Relaxed structures: P4/nmm BaHI(001) on Pn-3m SiC2N4(100)

2 cells of BaHI(001) on 1 of SiC2N4(100), with [1-10] along [010]; the film is strained by −0.4% and −0.4% in the plane and +0.8% along its normal. The learned potential PET-MAD placed the film on the substrate, for up to three pairs of terminations. DFT then relaxed up to 6 Å on each side of the interface, with the rest of the substrate held and the rest of the film rigid, and the same atoms of each slab alone.

The interface (12 Ba, 12 C, 12 H, 12 I, 24 N and 6 Si atoms), relaxed in r2SCAN+rVV10:
78
Lattice="6.6394 0 0 0 6.6394 0 0 0 56" pbc="T T F"
N 6.25 0.354 6.967
C 5.962 1.147 7.778
N 5.722 2.094 8.647
Si 4.474 2.384 9.598
N 3.151 1.415 9.829
C 2.099 1.264 10.421
N 4.364 3.817 10.457
C 5.108 4.778 10.601
N 5.747 5.762 10.786
N 1.057 1.089 10.976
Si 0.055 0.045 11.857
N 5.674 0.966 12.787
N 0.966 5.674 12.787
C 4.98 1.66 13.481
C 1.66 4.98 13.481
N 4.286 2.354 14.175
N 2.354 4.286 14.175
Si 3.32 3.32 15.14
N 2.354 2.354 16.106
N 4.286 4.286 16.106
C 1.66 1.66 16.8
C 4.98 4.98 16.8
N 0.966 0.966 17.494
N 5.674 5.674 17.494
Si 0 0 18.46
N 5.674 0.966 19.426
N 0.966 5.674 19.426
C 4.98 1.66 20.12
C 1.66 4.98 20.12
N 4.286 2.354 20.814
N 2.354 4.286 20.814
Si 3.17 3.169 21.76
N 2.014 2.127 22.406
C 1.296 1.283 22.844
N 3.984 3.932 23.006
N 0.48 0.454 23.223
C 4.956 4.373 23.547
N 5.923 4.785 24.143
Si 0.609 5.762 24.233
N 2.042 5.446 24.852
C 2.46 4.59 25.725
N 2.908 3.846 26.505
I 6.097 4.041 27.937
I 2.684 0.64 28.064
Ba 2.728 3.966 29.34
Ba 6.021 0.666 29.458
H 1.021 2.329 30.736
H 4.377 2.329 30.73
H 1.02 5.639 30.746
H 4.375 5.637 30.737
Ba 2.692 0.659 32.057
Ba 6.02 3.986 32.092
I 6.014 0.663 33.373
I 2.694 3.982 33.373
I 2.694 0.663 35.834
I 6.014 3.982 35.834
Ba 6.014 0.663 37.141
Ba 2.694 3.982 37.141
H 1.034 2.323 38.483
H 4.354 2.323 38.483
H 1.034 5.642 38.483
H 4.354 5.642 38.483
Ba 2.694 0.663 39.825
Ba 6.014 3.982 39.825
I 6.014 0.663 41.131
I 2.694 3.982 41.131
I 2.694 0.663 43.592
I 6.014 3.982 43.592
Ba 6.009 0.665 44.867
Ba 2.689 3.984 44.867
H 1.032 2.327 46.201
H 4.35 2.322 46.203
H 1.03 5.642 46.203
H 4.351 5.646 46.201
Ba 2.694 0.667 47.512
Ba 6.014 3.987 47.512
I 6.016 0.665 48.936
I 2.696 3.985 48.936

The strained slab of P4/nmm BaHI(001) alone (12 Ba, 12 H and 12 I atoms), relaxed in r2SCAN+rVV10:
36
Lattice="6.6394 0 0 0 6.6394 0 0 0 34.56" pbc="T T F"
I 2.549 0.662 6.84
I 5.869 3.981 6.839
Ba 5.868 0.663 8.229
Ba 2.548 3.983 8.227
H 0.888 2.322 9.554
H 4.208 2.322 9.554
H 0.888 5.642 9.554
H 4.207 5.641 9.554
Ba 2.548 0.663 10.868
Ba 5.867 3.982 10.87
I 5.868 0.662 12.164
I 2.549 3.982 12.164
I 2.549 0.662 14.624
I 5.868 3.982 14.624
Ba 5.868 0.662 15.931
Ba 2.549 3.982 15.931
H 0.889 2.322 17.273
H 4.208 2.322 17.273
H 0.889 5.641 17.273
H 4.208 5.641 17.273
Ba 2.549 0.662 18.615
Ba 5.868 3.982 18.615
I 5.868 0.662 19.922
I 2.549 3.982 19.922
I 2.549 0.662 22.382
I 5.868 3.982 22.382
Ba 5.863 0.664 23.657
Ba 2.543 3.983 23.657
H 0.886 2.326 24.992
H 4.205 2.321 24.994
H 0.885 5.641 24.994
H 4.206 5.646 24.992
Ba 2.549 0.666 26.302
Ba 5.868 3.986 26.302
I 5.87 0.664 27.727
I 2.551 3.984 27.727
